Relaxed surfaces of Sc6Sb5Se (C2/m)

Miller indices refer to the conventional cell with roughly a = 7.1 Å, b = 12.3 Å, c = 7.1 Å, beta = 109.5°. A slab's termination, or an adsorbate's site, needn't be the most stable one. Unless it was free, the lattice is the bulk crystal's, which may come from another functional.

A (10-1) slab with H added as an adsorbate (1 H, 15 Sb, 18 Sc and 3 Se atoms), relaxed in RPBE with the first 24 atoms held:
37
Lattice="8.3139 0 0 0 12.4699 0 0 0 20.8629" pbc="T T F"
Sb 6.226 6.235 6.01
Sb 2.061 2.084 6.066
Sb 6.243 2.107 6.103
Sb 2.061 10.386 6.066
Sb 6.243 10.363 6.103
Sc 4.176 0 6.346
Se 2.079 6.235 6.301
Sc 0.025 4.185 6.366
Sc 4.119 4.186 6.367
Sc 0.025 8.285 6.366
Sc 4.119 8.284 6.367
Sc 8.286 0 6.468
Sb 4.151 0 9.181
Se 8.308 0 9.181
Sc 2.036 2.045 9.173
Sc 6.267 2.045 9.19
Sb 4.151 4.118 9.181
Sb 8.308 4.166 9.181
Sc 2.102 6.235 9.183
Sc 6.201 6.235 9.18
Sb 8.308 8.303 9.181
Sb 4.151 8.352 9.181
Sc 2.036 10.425 9.173
Sc 6.267 10.425 9.19
Sc 0.013 12.452 11.902
Sc 4.121 0.001 12.027
Sc 8.277 4.179 12.011
Se 6.254 6.267 12.011
Sc 4.176 8.27 12.005
Sc 8.256 8.275 11.999
Sb 2.034 2.08 12.236
Sc 4.201 4.198 12.241
Sb 2.06 10.351 12.243
Sb 6.268 2.044 12.251
Sb 2.04 6.257 12.304
Sb 6.225 10.38 12.288
H 4.388 4.36 14.059

A (10-1) slab with H added as an adsorbate (1 H, 15 Sb, 18 Sc and 3 Se atoms), relaxed in RPBE with the first 24 atoms held:
37
Lattice="8.3139 0 0 0 12.4699 0 0 0 20.8629" pbc="T T F"
Sb 6.226 6.235 6.01
Sb 2.061 2.084 6.066
Sb 6.243 2.107 6.103
Sb 2.061 10.386 6.066
Sb 6.243 10.363 6.103
Sc 4.176 0 6.346
Se 2.079 6.235 6.301
Sc 0.025 4.185 6.366
Sc 4.119 4.186 6.367
Sc 0.025 8.285 6.366
Sc 4.119 8.284 6.367
Sc 8.286 0 6.468
Sb 4.151 0 9.181
Se 8.308 0 9.181
Sc 2.036 2.045 9.173
Sc 6.267 2.045 9.19
Sb 4.151 4.118 9.181
Sb 8.308 4.166 9.181
Sc 2.102 6.235 9.183
Sc 6.201 6.235 9.18
Sb 8.308 8.303 9.181
Sb 4.151 8.352 9.181
Sc 2.036 10.425 9.173
Sc 6.267 10.425 9.19
Se 6.222 6.431 11.911
Sc 0.105 12.435 11.888
Sc 4.145 8.275 11.991
Sc 8.306 8.273 11.994
Sc 4.024 12.432 12.013
Sb 6.234 1.808 12.131
Sc 4.46 4.177 12.107
Sc 7.993 4.17 12.113
Sb 2.052 2.182 12.237
Sb 2.074 6.133 12.308
Sb 2.054 10.314 12.284
Sb 6.237 10.377 12.27
H 6.221 4.123 13.191

A (10-1) slab with H added as an adsorbate (1 H, 15 Sb, 18 Sc and 3 Se atoms), relaxed in RPBE with the first 24 atoms held:
37
Lattice="8.3139 0 0 0 12.4699 0 0 0 20.8629" pbc="T T F"
Sb 6.226 6.235 6.01
Sb 2.061 2.084 6.066
Sb 6.243 2.107 6.103
Sb 2.061 10.386 6.066
Sb 6.243 10.363 6.103
Sc 4.176 0 6.346
Se 2.079 6.235 6.301
Sc 0.025 4.185 6.366
Sc 4.119 4.186 6.367
Sc 0.025 8.285 6.366
Sc 4.119 8.284 6.367
Sc 8.286 0 6.468
Sb 4.151 0 9.181
Se 8.308 0 9.181
Sc 2.036 2.045 9.173
Sc 6.267 2.045 9.19
Sb 4.151 4.118 9.181
Sb 8.308 4.166 9.181
Sc 2.102 6.235 9.183
Sc 6.201 6.235 9.18
Sb 8.308 8.303 9.181
Sb 4.151 8.352 9.181
Sc 2.036 10.425 9.173
Sc 6.267 10.425 9.19
Sc 0 12.331 11.88
Sc 4.139 0.09 12.013
Sc 4.185 4.103 11.992
Sc 8.233 4.375 11.986
Sc 4.193 8.274 11.99
Sc 8.305 8.324 11.994
Se 6.205 6.262 12.073
Sb 1.851 2.123 12.237
Sb 6.373 2.097 12.291
Sb 2.111 10.369 12.268
Sb 6.205 10.379 12.303
Sb 2.108 6.252 12.367
H 3.863 2.115 12.725

A (10-1) slab with OH added as an adsorbate (1 H, 1 O, 15 Sb, 18 Sc and 3 Se atoms), relaxed in RPBE with the first 24 atoms held:
38
Lattice="8.3139 0 0 0 12.4699 0 0 0 20.8629" pbc="T T F"
Sb 6.226 6.235 6.01
Sb 2.061 2.084 6.066
Sb 6.243 2.107 6.103
Sb 2.061 10.386 6.066
Sb 6.243 10.363 6.103
Sc 4.176 0 6.346
Se 2.079 6.235 6.301
Sc 0.025 4.185 6.366
Sc 4.119 4.186 6.367
Sc 0.025 8.285 6.366
Sc 4.119 8.284 6.367
Sc 8.286 0 6.468
Sb 4.151 0 9.181
Se 8.308 0 9.181
Sc 2.036 2.045 9.173
Sc 6.267 2.045 9.19
Sb 4.151 4.118 9.181
Sb 8.308 4.166 9.181
Sc 2.102 6.235 9.183
Sc 6.201 6.235 9.18
Sb 8.308 8.303 9.181
Sb 4.151 8.352 9.181
Sc 2.036 10.425 9.173
Sc 6.267 10.425 9.19
Sc 0.026 12.453 11.898
Sc 4.126 0.003 12.02
Sc 8.286 4.179 12
Se 6.259 6.274 12.017
Sc 4.18 8.284 11.997
Sc 8.259 8.291 11.996
Sb 6.284 2.038 12.226
Sb 2.042 2.084 12.228
Sb 2.067 10.356 12.247
Sb 2.036 6.274 12.277
Sb 6.231 10.389 12.292
Sc 4.221 4.212 12.483
O 4.302 4.295 14.348
H 3.909 4.29 15.228

A (10-1) slab (15 Sb, 18 Sc and 3 Se atoms), relaxed in RPBE with the first 24 atoms held:
36
Lattice="8.3139 0 0 0 12.4699 0 0 0 20.8629" pbc="T T F"
Sb 6.226 6.235 6.01
Sb 2.061 2.084 6.066
Sb 6.243 2.107 6.103
Sb 2.061 10.386 6.066
Sb 6.243 10.363 6.103
Sc 4.176 0 6.346
Se 2.079 6.235 6.301
Sc 0.025 4.185 6.366
Sc 4.119 4.186 6.367
Sc 0.025 8.285 6.366
Sc 4.119 8.284 6.367
Sc 8.286 0 6.468
Sb 4.151 0 9.181
Se 8.308 0 9.181
Sc 2.036 2.045 9.173
Sc 6.267 2.045 9.19
Sb 4.151 4.118 9.181
Sb 8.308 4.166 9.181
Sc 2.102 6.235 9.183
Sc 6.201 6.235 9.18
Sb 8.308 8.303 9.181
Sb 4.151 8.352 9.181
Sc 2.036 10.425 9.173
Sc 6.267 10.425 9.19
Sc 0.016 0 11.895
Sc 4.125 -0.001 12.018
Sc 4.184 4.187 11.995
Sc 8.278 4.183 11.997
Sc 4.181 8.284 11.995
Sc 8.276 8.283 11.997
Se 6.222 6.234 12.062
Sb 2.06 2.107 12.257
Sb 6.24 2.083 12.296
Sb 2.058 10.362 12.259
Sb 6.241 10.385 12.295
Sb 2.075 6.234 12.353

A (131) slab with H added as an adsorbate (1 H, 15 Sb, 18 Sc and 3 Se atoms), relaxed in RPBE with the first 24 atoms held:
37
Lattice="9.2948 0 0 3.7246 11.1749 0 0 0 20.9011" pbc="T T F"
Sb 3.736 1.854 6.12
Sb 7.414 3.733 6.085
Sb 11.146 5.612 6.054
Sb 9.312 9.31 6.103
Sb 3.725 11.16 6.087
Sc 0.933 2.799 6.339
Se 5.586 7.454 6.327
Sc 4.639 4.688 6.383
Sc 8.317 6.538 6.388
Sc 2.84 8.366 6.386
Sc 6.521 10.212 6.411
Sc 6.505 0.929 6.491
Sc 9.246 0.02 9.195
Se 6.507 0.933 9.201
Sc 3.768 1.847 9.207
Sb 0.953 2.784 9.171
Sc 7.449 3.692 9.192
Sb 4.661 4.651 9.2
Sc 1.864 5.586 9.198
Sb 8.37 6.521 9.201
Sc 5.581 7.455 9.203
Sb 12.078 8.39 9.201
Sc 9.29 9.349 9.209
Sb 6.492 10.258 9.23
Sc 6.507 0.937 11.911
Sc 10.219 2.828 11.999
Sc 4.598 4.679 12.022
Se 1.912 5.568 12.025
Sc 2.797 8.35 12.03
Sc 6.509 10.237 12.07
Sb 9.281 0.011 12.267
Sb 3.715 1.878 12.305
Sb 7.415 3.695 12.251
Sc 8.449 6.49 12.267
Sb 5.563 7.439 12.326
Sb 9.332 9.344 12.272
H 8.67 6.4 14.087

A (131) slab with H added as an adsorbate (1 H, 15 Sb, 18 Sc and 3 Se atoms), relaxed in RPBE with the first 24 atoms held:
37
Lattice="9.2948 0 0 3.7246 11.1749 0 0 0 20.9011" pbc="T T F"
Sb 3.736 1.854 6.12
Sb 7.414 3.733 6.085
Sb 11.146 5.612 6.054
Sb 9.312 9.31 6.103
Sb 3.725 11.16 6.087
Sc 0.933 2.799 6.339
Se 5.586 7.454 6.327
Sc 4.639 4.688 6.383
Sc 8.317 6.538 6.388
Sc 2.84 8.366 6.386
Sc 6.521 10.212 6.411
Sc 6.505 0.929 6.491
Sc 9.246 0.02 9.195
Se 6.507 0.933 9.201
Sc 3.768 1.847 9.207
Sb 0.953 2.784 9.171
Sc 7.449 3.692 9.192
Sb 4.661 4.651 9.2
Sc 1.864 5.586 9.198
Sb 8.37 6.521 9.201
Sc 5.581 7.455 9.203
Sb 12.078 8.39 9.201
Sc 9.29 9.349 9.209
Sb 6.492 10.258 9.23
Sc 6.43 0.787 11.903
Se 2.021 5.732 11.919
Sc 4.552 4.721 12.004
Sc 2.882 8.451 12.017
Sc 10.101 3.089 12.102
Sb 7.19 3.564 12.121
Sc 8.512 6.202 12.129
Sc 6.514 10.255 12.073
Sb 9.284 0.102 12.268
Sb 3.638 1.908 12.308
Sb 5.66 7.423 12.342
Sb 9.301 9.175 12.296
H 9.293 4.631 13.223

A (131) slab with OH added as an adsorbate (1 H, 1 O, 15 Sb, 18 Sc and 3 Se atoms), relaxed in RPBE with the first 24 atoms held:
38
Lattice="9.2948 0 0 3.7246 11.1749 0 0 0 20.9011" pbc="T T F"
Sb 3.736 1.854 6.12
Sb 7.414 3.733 6.085
Sb 11.146 5.612 6.054
Sb 9.312 9.31 6.103
Sb 3.725 11.16 6.087
Sc 0.933 2.799 6.339
Se 5.586 7.454 6.327
Sc 4.639 4.688 6.383
Sc 8.317 6.538 6.388
Sc 2.84 8.366 6.386
Sc 6.521 10.212 6.411
Sc 6.505 0.929 6.491
Sc 9.246 0.02 9.195
Se 6.507 0.933 9.201
Sc 3.768 1.847 9.207
Sb 0.953 2.784 9.171
Sc 7.449 3.692 9.192
Sb 4.661 4.651 9.2
Sc 1.864 5.586 9.198
Sb 8.37 6.521 9.201
Sc 5.581 7.455 9.203
Sb 12.078 8.39 9.201
Sc 9.29 9.349 9.209
Sb 6.492 10.258 9.23
Sc 6.506 0.941 11.909
Sc 10.222 2.82 11.99
Sc 4.6 4.679 12.02
Se 1.915 5.57 12.03
Sc 2.805 8.362 12.021
Sc 6.505 10.245 12.063
Sb 7.413 3.69 12.227
Sb 9.279 0.015 12.271
Sb 3.716 1.881 12.309
Sb 5.562 7.443 12.314
Sb 9.334 9.357 12.251
Sc 8.467 6.487 12.508
O 8.596 6.452 14.369
H 8.414 6.706 15.28

A (131) slab (15 Sb, 18 Sc and 3 Se atoms), relaxed in RPBE with the first 24 atoms held:
36
Lattice="9.2948 0 0 3.7246 11.1749 0 0 0 20.9011" pbc="T T F"
Sb 3.736 1.854 6.12
Sb 7.414 3.733 6.085
Sb 11.146 5.612 6.054
Sb 9.312 9.31 6.103
Sb 3.725 11.16 6.087
Sc 0.933 2.799 6.339
Se 5.586 7.454 6.327
Sc 4.639 4.688 6.383
Sc 8.317 6.538 6.388
Sc 2.84 8.366 6.386
Sc 6.521 10.212 6.411
Sc 6.505 0.929 6.491
Sc 9.246 0.02 9.195
Se 6.507 0.933 9.201
Sc 3.768 1.847 9.207
Sb 0.953 2.784 9.171
Sc 7.449 3.692 9.192
Sb 4.661 4.651 9.2
Sc 1.864 5.586 9.198
Sb 8.37 6.521 9.201
Sc 5.581 7.455 9.203
Sb 12.078 8.39 9.201
Sc 9.29 9.349 9.209
Sb 6.492 10.258 9.23
Sc 6.509 0.937 11.91
Sc 10.218 2.828 11.989
Sc 4.604 4.674 12.016
Sc 8.422 6.502 12.014
Sc 2.807 8.351 12.019
Se 11.153 5.586 12.078
Sc 6.511 10.24 12.063
Sb 9.278 0.011 12.28
Sb 3.719 1.88 12.315
Sb 7.428 3.73 12.297
Sb 9.325 9.307 12.315
Sb 5.593 7.427 12.354

A (10-1) slab with O added as an adsorbate (1 O, 15 Sb, 18 Sc and 3 Se atoms), relaxed in RPBE with the first 24 atoms held:
37
Lattice="8.3139 0 0 0 12.4699 0 0 0 20.8629" pbc="T T F"
Sb 6.226 6.235 6.01
Sb 2.061 2.084 6.066
Sb 6.243 2.107 6.103
Sb 2.061 10.386 6.066
Sb 6.243 10.363 6.103
Sc 4.176 0 6.346
Se 2.079 6.235 6.301
Sc 0.025 4.185 6.366
Sc 4.119 4.186 6.367
Sc 0.025 8.285 6.366
Sc 4.119 8.284 6.367
Sc 8.286 0 6.468
Sb 4.151 0 9.181
Se 8.308 0 9.181
Sc 2.036 2.045 9.173
Sc 6.267 2.045 9.19
Sb 4.151 4.118 9.181
Sb 8.308 4.166 9.181
Sc 2.102 6.235 9.183
Sc 6.201 6.235 9.18
Sb 8.308 8.303 9.181
Sb 4.151 8.352 9.181
Sc 2.036 10.425 9.173
Sc 6.267 10.425 9.19
Sc -0.001 12.127 11.848
Sc 8.222 4.58 11.966
Sc 4.21 8.254 11.99
Sc 0.072 8.357 12.002
Sc 4.225 0.3 12.078
Sc 4.23 3.877 12.065
Se 6.211 6.314 12.089
Sb 6.671 2.095 12.212
Sb 1.413 2.117 12.338
Sb 6.183 10.344 12.327
Sb 2.222 10.401 12.282
Sb 2.191 6.219 12.377
O 3.739 2.116 12.79

A (10-1) slab with O added as an adsorbate (1 O, 15 Sb, 18 Sc and 3 Se atoms), relaxed in RPBE with the first 24 atoms held:
37
Lattice="8.3139 0 0 0 12.4699 0 0 0 20.8629" pbc="T T F"
Sb 6.226 6.235 6.01
Sb 2.061 2.084 6.066
Sb 6.243 2.107 6.103
Sb 2.061 10.386 6.066
Sb 6.243 10.363 6.103
Sc 4.176 0 6.346
Se 2.079 6.235 6.301
Sc 0.025 4.185 6.366
Sc 4.119 4.186 6.367
Sc 0.025 8.285 6.366
Sc 4.119 8.284 6.367
Sc 8.286 0 6.468
Sb 4.151 0 9.181
Se 8.308 0 9.181
Sc 2.036 2.045 9.173
Sc 6.267 2.045 9.19
Sb 4.151 4.118 9.181
Sb 8.308 4.166 9.181
Sc 2.102 6.235 9.183
Sc 6.201 6.235 9.18
Sb 8.308 8.303 9.181
Sb 4.151 8.352 9.181
Sc 2.036 10.425 9.173
Sc 6.267 10.425 9.19
Se 6.224 6.539 11.828
Sc 0.139 12.412 11.901
Sb 6.231 1.67 12.034
Sc 0.003 8.276 12.003
Sc 4.138 8.28 12.001
Sc 3.983 12.41 12.03
Sb 2.044 2.18 12.256
Sc 4.593 4.163 12.295
Sc 7.86 4.158 12.301
Sb 2.075 6.146 12.315
Sb 2.056 10.299 12.267
Sb 6.237 10.383 12.267
O 6.221 4.133 13.365
